Relaxed structures from a DFT study of these cases:
- interstitial S in TiSi2 (Fddd); S takes a site of Si and pushes that atom out
- a neutral Si vacancy in TiSi2 (Fddd)
- S trapped at a vacancy of Si in TiSi2 (Fddd)
- a neutral Ti vacancy in TiSi2 (Fddd)
- S trapped at a vacancy of Ti in TiSi2 (Fddd)
- S migration by the interstitial mechanism in TiSi2 (Fddd); at rest S takes a site of Si and pushes that atom out

They can include metastable forms, forms that only their symmetry keeps from distorting, and reference structures, such as a clean host or a free molecule. Many lattices were held, and may come from another functional. Learned potentials proposed many of the starting structures, and made any amorphous part.

A supercell (1 S, 64 Si and 32 Ti atoms), relaxed in r2SCAN:
97
Lattice="0 8.2339 8.5237 0 -8.2339 8.5237 9.5627 -8.2339 0" pbc="T T T"
Si 6.058 -4.816 2.046
Si 8.368 -8.936 2.133
Ti 8.383 -6.184 2.123
Si 3.619 -3.363 2.118
Ti 1.208 -2.039 2.133
Si 1.195 0.733 2.14
Si 5.02 -5.18 4.128
Si 9.556 -10.941 4.25
Si 7.192 -9.565 4.25
Ti 9.561 -8.22 4.263
Si 7.194 -6.883 4.261
Ti 2.39 -4.061 4.262
Ti 7.202 -4.086 4.257
Si 4.788 -2.707 4.274
Si 2.39 -1.298 4.262
Si 2.39 1.361 4.262
Si 0.013 2.771 4.26
Si 3.333 -6.436 4.883
Ti 1.194 -6.175 6.332
Ti 8.364 -10.286 6.404
Si 6.03 -9.003 6.386
Si 8.351 -7.524 6.385
Ti 5.953 -6.171 6.378
Si 8.363 -4.852 6.388
Si 1.161 -3.363 6.406
Si 5.987 -3.372 6.4
Ti 8.362 -2.052 6.397
Ti 3.573 -2.039 6.391
Si 1.185 -0.705 6.389
Si 5.975 -0.702 6.391
Si 3.586 0.734 6.384
Ti 1.193 2.053 6.389
Si 1.169 4.818 6.414
Si 8.286 -13.05 6.478
Si 3.515 -4.68 6.507
Si 3.787 -7.777 6.638
Si 7.172 -13.744 8.524
Si 7.172 -11.025 8.524
Si 4.771 -9.604 8.514
Ti 7.172 -8.251 8.524
Si 0.009 -6.901 8.501
Si 9.519 -6.84 8.47
Si 2.369 -5.499 8.531
Si 7.172 -5.458 8.524
Ti 0.006 -4.123 8.537
Ti 4.798 -4.12 8.531
Ti 9.546 -4.12 8.516
Si 2.393 -2.793 8.537
Si 7.172 -2.782 8.524
Si 0.01 -1.37 8.534
Si 4.812 -1.36 8.491
Ti 2.413 -0.023 8.485
Ti 7.172 0.001 8.524
Si 4.772 1.333 8.546
Si 2.412 2.735 8.516
Si 2.388 5.441 8.511
Ti 2.368 -8.258 8.563
Si 4.825 -6.84 8.578
Si 9.531 -1.36 8.557
Si 0.993 0.458 10.409
Si 1.267 3.554 10.54
Si 8.37 -11.635 10.638
Ti 5.98 -10.287 10.644
Si 3.613 -3.416 10.633
Si 8.357 -3.373 10.647
Si 3.667 -0.707 10.57
Si 8.313 -9.003 10.661
Si 3.595 -8.94 10.659
Si 5.992 -7.524 10.663
Ti 3.588 -6.181 10.659
Ti 8.39 -6.172 10.67
Si 5.98 -4.851 10.659
Si 1.208 -4.842 10.667
Ti 1.219 -2.092 10.725
Ti 5.982 -2.052 10.651
Si 5.999 0.732 10.675
Ti 3.586 2.058 10.715
Si 1.446 1.799 12.164
Si 9.49 -11.097 12.797
Si 7.151 -9.565 12.797
Ti 9.556 -8.335 12.78
Ti 4.782 -8.22 12.784
Si 7.149 -6.883 12.787
Si 4.769 -5.462 12.788
Ti 7.142 -4.086 12.79
Ti 2.391 -4.026 12.786
Si 4.854 -2.863 12.774
S 2.391 -1.29 12.786
Ti 4.788 -0.101 12.791
Si 9.323 -5.18 12.921
Ti 3.561 -2.092 14.847
Si 8.345 -7.502 14.896
Ti 5.962 -6.184 14.925
Si 3.573 -4.842 14.904
Si 5.974 -3.401 14.934
Si 1.114 -0.706 15.001
Ti 4.775 -4.122 17.035

A supercell (1 S, 63 Si and 32 Ti atoms), relaxed in r2SCAN:
96
Lattice="0 8.2339 8.5237 0 -8.2339 8.5237 9.5627 -8.2339 0" pbc="T T T"
Si 8.376 -8.95 2.142
Si 5.986 -4.824 2.144
Si 3.591 -3.404 2.127
Ti 1.199 -2.063 2.127
Si 1.222 0.705 2.112
Ti 8.4 -6.156 2.203
Si 7.176 -9.582 4.268
Si 7.084 -6.964 4.263
Si 4.777 -5.459 4.26
Ti 7.228 -4.152 4.266
Ti 2.394 -4.113 4.258
Si 0.001 -2.759 4.262
Si 4.778 -2.769 4.255
Si 2.389 -1.348 4.256
Ti 4.788 -0.006 4.266
Ti 0.001 0.084 4.261
Si 2.481 1.27 4.26
S 0.001 2.816 4.261
Ti 1.164 2.078 6.319
Si 8.366 -13.066 6.395
Ti 8.365 -10.297 6.397
Si 5.973 -8.952 6.396
Si 3.587 -7.513 6.386
Si 8.342 -7.529 6.411
Ti 1.192 -6.176 6.388
Ti 5.976 -6.167 6.399
Si 3.593 -4.826 6.383
Si 1.195 -3.397 6.391
Si 5.966 -3.381 6.377
Ti 3.587 -2.059 6.389
Ti 8.369 -2.064 6.394
Si 1.188 -0.716 6.381
Si 5.982 -0.717 6.402
Si 3.604 0.71 6.406
Si 1.203 4.891 6.409
Si 8.285 -4.814 6.49
Si 9.56 -15.127 8.535
Si 7.186 -13.699 8.546
Ti 9.561 -12.348 8.518
Si 7.164 -11.012 8.521
Si 4.782 -9.58 8.524
Ti 2.394 -8.235 8.517
Ti 7.17 -8.235 8.53
Si 4.782 -6.899 8.524
Si 2.418 -5.476 8.485
Ti 4.782 -4.115 8.524
Si 2.393 -2.775 8.524
Si 7.171 -2.775 8.524
Si 0.002 -1.336 8.52
Si 4.782 -1.341 8.524
Ti 2.387 -0.003 8.515
Ti 7.178 -0.004 8.533
Si 0.005 1.341 8.512
Si 4.782 1.347 8.524
Si 2.378 2.769 8.501
Ti 0.004 4.12 8.528
Ti 4.782 4.107 8.523
Si 2.401 5.455 8.526
Si -0.001 6.898 8.528
Si 7.146 -5.476 8.563
Si 8.361 -11.577 10.639
Ti 3.588 -6.166 10.648
Si 1.28 -4.814 10.557
Si 3.583 -0.717 10.645
Si 1.199 0.716 10.647
Si 5.961 0.71 10.641
Ti 3.587 2.065 10.645
Ti 5.98 -10.287 10.656
Si 3.591 -8.952 10.651
Si 8.371 -8.952 10.658
Si 5.978 -7.513 10.661
Ti 8.372 -6.177 10.66
Si 5.971 -4.826 10.664
Si 3.598 -3.381 10.671
Si 8.37 -3.397 10.656
Ti 1.195 -2.064 10.653
Ti 5.977 -2.058 10.659
Si 1.198 3.401 10.652
Si 7.169 -9.568 12.791
Si 7.173 -6.891 12.793
Si 4.787 -5.459 12.787
Ti 2.336 -4.152 12.781
Ti 7.17 -4.113 12.788
Si 4.786 -2.769 12.792
Si 0.001 -2.69 12.786
Si 2.395 -1.334 12.78
Ti 0 0.023 12.786
Ti 4.777 -0.006 12.781
Si 2.391 1.343 12.778
Si 0.001 2.784 12.786
Si 8.365 -7.518 14.924
Ti 5.976 -6.169 14.926
Si 3.578 -4.824 14.903
Si 5.973 -3.404 14.92
Ti 3.584 -2.053 14.916
Si 1.193 -0.718 14.913

A supercell (1 S, 64 Si and 31 Ti atoms), relaxed in r2SCAN:
96
Lattice="0 8.2339 8.5237 0 -8.2339 8.5237 9.5627 -8.2339 0" pbc="T T T"
Ti 8.367 -6.138 2.112
Si 5.975 -4.837 2.123
Si 3.59 -3.395 2.123
Ti 1.198 -2.093 2.112
Si 8.443 -8.865 2.24
Si 1.122 0.633 2.24
Si 9.539 -11.161 4.212
Si 7.097 -9.67 4.242
Si 7.037 -6.812 4.165
Si 4.769 -5.436 4.244
Ti 2.389 -4.136 4.247
Ti 7.176 -4.096 4.247
Si 4.795 -2.795 4.244
Si 2.528 -1.42 4.165
Si 2.467 1.438 4.242
Si 0.026 2.929 4.212
Ti 4.789 -8.233 4.264
Ti 4.776 0.001 4.264
S 0.001 0.001 5.252
Si 8.365 -13.081 6.397
Ti 8.392 -10.277 6.39
Si 5.995 -8.942 6.405
Si 3.574 -7.522 6.395
Ti 1.197 -6.184 6.394
Ti 5.98 -6.168 6.37
Si 3.585 -4.846 6.382
Si 8.378 -4.797 6.377
Si 1.187 -3.435 6.377
Si 5.979 -3.386 6.382
Ti 3.585 -2.063 6.37
Ti 8.368 -2.048 6.394
Si 5.991 -0.71 6.395
Si 3.569 0.71 6.405
Ti 1.173 2.045 6.39
Si 1.2 4.848 6.397
Si 8.216 -7.257 6.612
Si 1.349 -0.975 6.612
Si 7.168 -13.7 8.517
Si 7.179 -11.02 8.518
Si 4.79 -9.586 8.521
Ti 2.384 -8.225 8.537
Si 0.022 -6.91 8.544
Si 4.789 -6.909 8.514
Si 2.389 -5.474 8.519
Si 7.164 -5.43 8.537
Ti 0.001 -4.132 8.531
Ti 4.782 -4.116 8.516
Si 2.401 -2.802 8.537
Si 7.175 -2.758 8.519
Si 4.776 -1.323 8.514
Si 9.543 -1.322 8.544
Ti 7.181 -0.007 8.537
Si 4.775 1.354 8.521
Si 2.386 2.788 8.518
Ti 0.001 4.134 8.531
Si 2.397 5.468 8.517
Si 9.528 -9.573 8.589
Ti 7.161 -8.251 8.582
Ti 2.404 0.019 8.582
Si 0.037 1.341 8.589
Si 8.379 -11.62 10.645
Ti 5.996 -10.294 10.647
Si 3.619 -8.921 10.623
Ti 3.592 -6.181 10.639
Si 1.226 -4.849 10.64
Si 8.339 -3.383 10.64
Ti 5.973 -2.051 10.638
Si 5.945 0.689 10.623
Ti 3.569 2.062 10.647
Si 1.186 3.388 10.645
Si 8.367 -8.937 10.699
Si 5.979 -7.5 10.675
Ti 8.353 -6.182 10.666
Si 5.971 -4.842 10.656
Si 3.594 -3.39 10.656
Ti 1.211 -2.05 10.666
Si 3.586 -0.731 10.675
Si 1.197 0.705 10.699
Si 7.168 -9.583 12.792
Si 7.175 -6.896 12.802
Si 9.555 -5.467 12.786
Si 4.773 -5.448 12.781
Ti 2.391 -4.089 12.781
Ti 7.174 -4.143 12.781
Si 0.009 -2.765 12.786
Si 4.791 -2.784 12.781
Si 2.39 -1.335 12.802
Ti 0.001 0.001 12.807
Si 2.396 1.351 12.792
Si 8.369 -7.516 14.933
Ti 5.968 -6.171 14.915
Si 3.58 -4.833 14.908
Si 5.984 -3.399 14.908
Ti 3.597 -2.061 14.915
Si 1.195 -0.715 14.933
Ti 4.782 -4.116 17.038

A supercell (1 S, 64 Si and 31 Ti atoms), relaxed in r2SCAN:
96
Lattice="0 8.2339 8.5237 0 -8.2339 8.5237 9.5627 -8.2339 0" pbc="T T T"
Ti 4.776 -4.112 0.005
S 1.213 0.781 2.001
Ti 8.428 -6.178 2.108
Si 5.972 -4.825 2.131
Si 3.571 -3.393 2.138
Si 8.296 -9.007 2.157
Ti 1.156 -1.941 2.181
Si 7.116 -6.814 4.209
Si 6.996 -9.703 4.329
Ti 4.809 -8.23 4.269
Si 4.789 -5.449 4.256
Ti 2.384 -4.12 4.269
Ti 7.178 -4.108 4.253
Si 0.002 -3.026 4.274
Si 4.78 -2.784 4.262
Si 2.486 -1.369 4.252
Ti 4.759 0.009 4.268
Si 0.018 2.894 4.253
Si 9.369 -8.722 4.448
Si 2.554 1.459 4.388
Si 8.373 -13.087 6.402
Ti 8.383 -10.297 6.365
Si 5.956 -8.94 6.426
Si 3.578 -7.513 6.39
Si 8.373 -7.458 6.42
Ti 1.211 -6.187 6.386
Ti 5.998 -6.197 6.38
Si 3.606 -4.843 6.382
Si 8.367 -4.844 6.38
Si 1.212 -3.407 6.413
Si 5.978 -3.393 6.384
Ti 8.364 -2.051 6.382
Ti 3.577 -2.044 6.395
Si 1.233 -0.749 6.444
Si 5.988 -0.725 6.391
Ti 1.184 2.067 6.404
Si 1.196 4.845 6.402
Si 3.623 0.699 6.453
Si 9.516 -15.128 8.432
Si 7.162 -13.671 8.538
Si 7.182 -11.007 8.508
Si 4.797 -9.593 8.512
Si 9.551 -9.568 8.53
Ti 7.176 -8.23 8.527
Si 4.779 -6.896 8.528
Si 7.177 -5.457 8.518
Si 2.409 -5.385 8.489
Ti 0.002 -4.134 8.531
Ti 4.787 -4.108 8.519
Ti 9.559 -4.125 8.52
Si 2.392 -2.767 8.537
Si 7.171 -2.776 8.512
Si 4.782 -1.32 8.527
Si 9.539 -1.338 8.503
Ti 2.389 0.007 8.546
Ti 7.185 0.01 8.525
Si 0.002 1.326 8.544
Si 4.793 1.364 8.534
Si 2.386 2.789 8.525
Si 2.369 5.477 8.547
Ti 2.377 -8.202 8.551
Si 8.368 -11.614 10.645
Ti 5.981 -10.299 10.646
Si 3.676 -8.997 10.631
Ti 3.523 -6.216 10.646
Si 5.978 -4.839 10.641
Si 1.214 -4.749 10.65
Si 8.355 -3.38 10.647
Si 5.964 0.716 10.642
Si 8.362 -8.948 10.658
Si 5.982 -7.51 10.658
Ti 8.357 -6.177 10.659
Si 3.594 -3.384 10.654
Ti 5.978 -2.054 10.657
Ti 1.203 -2.026 10.661
Si 3.583 -0.718 10.673
Si 1.2 0.727 10.669
Ti 3.581 2.073 10.653
Si 1.186 3.403 10.652
Si 7.17 -9.581 12.774
Si 7.161 -6.894 12.783
Si 4.793 -5.44 12.766
Ti 2.388 -4.109 12.782
Ti 7.17 -4.147 12.785
Si 0.006 -2.793 12.782
Si 4.754 -2.809 12.791
Si 2.396 -1.345 12.799
Ti 0.004 -0.015 12.782
Si 2.4 1.346 12.782
Si 0.001 2.72 12.787
Si 8.343 -7.537 14.878
Ti 5.983 -6.169 14.92
Si 3.582 -4.835 14.915
Si 5.972 -3.405 14.914
Ti 3.579 -2.066 14.93
Si 1.201 -0.72 14.918
